Relaxed surfaces of Ga3AlN4 (Pm)

Miller indices refer to the conventional cell with roughly a = 5.1 Å, b = 3.1 Å, c = 5.4 Å, beta = 90.0°. A slab's termination, or an adsorbate's site, needn't be the most stable one. Unless it was free, the lattice is the bulk crystal's, which may come from another functional.

A (001) slab (3 Al, 9 Ga and 12 N atoms), relaxed in LDA with the first 8 atoms held:
24
Lattice="3.1358 0 0 0 5.0974 0 0 0 28.4057" pbc="T T F"
N 0 0.615 12.397
Ga 0 2.547 12.397
N 1.568 3.159 13.339
Ga 1.568 5.092 13.313
N 1.568 0.666 15.117
Al 1.568 2.55 15.117
N 0 3.148 15.982
Ga 0 5.09 16.008
N 0 0.614 6.967
Ga 0 2.387 7.248
Ga 1.568 0.015 7.782
N 1.568 3.187 7.911
N 1.568 0.669 9.678
Al 1.568 2.545 9.732
Ga 0 0.014 10.562
N 0 3.16 10.554
N 0 0.618 17.833
Ga 0 2.556 17.838
Ga 1.568 5.072 18.709
N 1.568 3.151 18.761
N 1.568 0.701 20.571
Al 1.568 2.583 20.618
Ga 0 4.961 21.183
N 0 3.176 21.335

A (011) slab (4 Al, 12 Ga and 16 N atoms), relaxed in LDA with the first 16 atoms held:
32
Lattice="5.0974 0 0 -0.0035 6.268 0 0 0 23.0104" pbc="T T F"
N 3.159 1.604 9.721
Ga 5.092 1.581 9.707
N 3.148 4.677 9.685
Ga 5.09 4.7 9.698
N 0.615 0.005 10.607
Ga 2.547 0.004 10.607
N 0.666 3.143 10.61
Al 2.55 3.144 10.61
N 3.159 0.036 12.436
Ga 5.092 0.013 12.422
N 3.148 3.108 12.4
Ga 5.09 3.131 12.414
N 0.666 1.575 13.325
Al 2.55 1.575 13.325
N 0.612 4.704 13.322
Ga 2.544 4.704 13.322
N 3.184 3.177 7.035
N 3.182 6.243 7.055
Ga 4.965 3.151 7.211
Ga 4.964 6.267 7.221
N 0.666 1.577 7.843
Ga 2.591 1.58 7.8
N 0.708 4.708 7.848
Al 2.587 4.706 7.826
N 3.19 1.547 15.137
Ga 0.036 1.56 15.219
Ga 0.037 4.714 15.236
N 3.201 4.726 15.2
Al 2.431 0.009 15.788
Ga 2.407 3.133 15.801
N 0.691 0.008 16.017
N 0.627 3.133 16.036

A (010) slab (4 Al, 12 Ga and 16 N atoms), relaxed in LDA with the first 16 atoms held:
32
Lattice="5.0974 0 0 -0.0035 5.4272 0 0 0 24.9152" pbc="T T F"
Ga 5.094 0.001 10.106
N 0.615 1.817 10.106
Ga 2.547 1.817 10.106
N 3.148 5.402 10.106
Ga 5.092 2.732 11.674
N 3.159 2.759 11.674
N 0.666 4.536 11.674
Al 2.55 4.537 11.674
Ga 5.094 0.001 13.242
N 0.615 1.817 13.242
Ga 2.547 1.817 13.242
N 3.148 5.402 13.242
Ga 5.092 2.732 14.809
N 3.159 2.759 14.809
N 0.666 4.536 14.809
Al 2.55 4.537 14.809
N 0.645 1.841 6.936
N 3.193 5.425 7.024
Ga 4.996 0.178 7.162
Ga 2.44 1.661 7.162
Ga 0.008 2.742 8.483
N 3.178 2.769 8.524
N 0.684 4.529 8.52
Al 2.563 4.529 8.506
Ga 0.01 0.01 16.427
N 0.631 1.812 16.401
Ga 2.56 1.809 16.426
N 3.163 5.411 16.381
Al 2.451 4.367 17.736
Ga 4.995 2.905 17.771
N 3.195 2.752 17.945
N 0.696 4.545 17.953

A (013) slab (7 Al, 21 Ga and 28 N atoms), relaxed in LDA with the first 24 atoms held:
56
Lattice="5.0974 0 0 -0.0035 10.8606 0 0 0 23.4034" pbc="T T F"
Ga 5.092 0.007 10.142
N 0.666 3.625 10.138
Al 2.55 3.625 10.138
N 3.148 5.415 10.104
Ga 5.09 5.429 10.127
N 0.612 9.052 10.133
Ga 2.544 9.052 10.133
N 3.159 0.021 10.165
N 0.666 0.909 11.705
Al 2.55 0.909 11.705
N 3.148 2.699 11.671
Ga 5.09 2.713 11.694
N 0.612 6.336 11.7
Ga 2.544 6.336 11.7
N 3.156 8.165 11.732
Ga 5.089 8.152 11.709
N 3.144 10.844 13.238
N 0.612 3.62 13.267
Ga 2.544 3.62 13.267
N 3.156 5.449 13.299
Ga 5.089 5.436 13.276
N 0.663 9.053 13.272
Al 2.547 9.053 13.272
Ga 5.087 10.857 13.261
N 0.642 3.612 6.963
N 3.192 5.472 7.037
N 0.698 9.036 6.996
N 3.196 10.813 7.022
Ga 2.434 3.808 7.197
Ga 4.991 5.275 7.186
Al 2.454 9.197 7.211
Ga 4.996 10.674 7.184
N 0.635 0.918 8.546
Ga 2.562 0.917 8.521
Ga 0.007 2.717 8.518
Al 2.564 6.347 8.536
Ga 0.007 8.133 8.513
N 3.166 8.116 8.535
N 3.175 2.734 8.584
N 0.682 6.343 8.552
N 3.163 8.126 14.81
N 0.627 0.906 14.86
Ga 2.554 0.904 14.877
Ga 0.007 2.71 14.899
N 3.172 2.715 14.88
N 0.683 6.348 14.853
Al 2.565 6.35 14.876
Ga 0.002 8.134 14.877
Al 2.452 3.794 16.197
Ga 4.998 5.258 16.205
Ga 2.429 9.201 16.21
Ga 4.98 10.683 16.234
N 3.194 5.414 16.329
N 3.186 0.002 16.427
N 0.697 3.619 16.413
N 0.634 9.021 16.437

A (010) slab (8 Al, 24 Ga and 32 N atoms), relaxed in LDA:
64
Lattice="5.0974 0 0 -0.007 10.8545 0 0 0 26.4831" pbc="T T F"
N 0.695 9.971 6.943
N 3.197 8.19 6.954
Ga 4.988 8.342 7.129
Al 2.44 9.787 7.176
Ga 0.021 0.091 8.418
Ga 2.577 7.16 8.418
N 3.177 0.008 8.506
N 0.628 1.852 8.547
N 0.65 7.21 8.461
N 3.184 5.409 8.633
Ga 2.416 1.714 8.777
Ga 4.976 5.534 8.778
Ga 0.007 2.726 10.077
N 3.18 2.76 10.132
N 0.689 4.526 10.135
Al 2.564 4.537 10.104
Ga 0 8.18 10.085
N 3.165 8.177 10.065
Al 2.555 9.939 10.105
N 0.669 9.973 10.058
Ga 0.011 0.008 11.632
N 0.622 7.235 11.639
Ga 2.561 7.229 11.629
N 3.154 10.834 11.649
N 0.62 1.828 11.694
Ga 2.55 1.818 11.721
N 3.155 5.384 11.709
Ga 5.092 5.419 11.72
Ga 0.001 8.155 13.215
N 3.165 8.18 13.207
N 0.672 9.96 13.207
Al 2.556 9.958 13.213
Ga 0.005 2.727 13.268
N 3.169 2.753 13.276
N 0.675 4.532 13.276
Al 2.559 4.531 13.27
N 0.625 1.808 14.844
N 3.158 5.406 14.834
Ga 2.546 7.245 14.762
N 0.616 7.256 14.789
N 3.151 10.811 14.774
Ga 5.089 10.846 14.764
Ga 2.565 1.801 14.854
Ga 0.008 5.435 14.851
N 0.686 9.953 16.348
N 3.168 2.75 16.418
Ga 0.003 2.753 16.398
N 0.672 4.546 16.425
Al 2.558 4.512 16.378
Ga 0.003 8.154 16.406
N 3.177 8.187 16.351
Al 2.56 9.965 16.379
Ga 4.979 0.106 17.705
Ga 2.412 7.141 17.706
N 0.625 7.28 17.936
N 3.18 10.836 17.851
N 0.653 1.783 18.022
N 3.174 5.436 17.977
Ga 2.58 1.733 18.065
Ga 0.018 5.518 18.065
Al 2.444 4.36 19.307
Ga 4.992 2.914 19.354
N 3.2 2.763 19.529
N 0.698 4.544 19.54
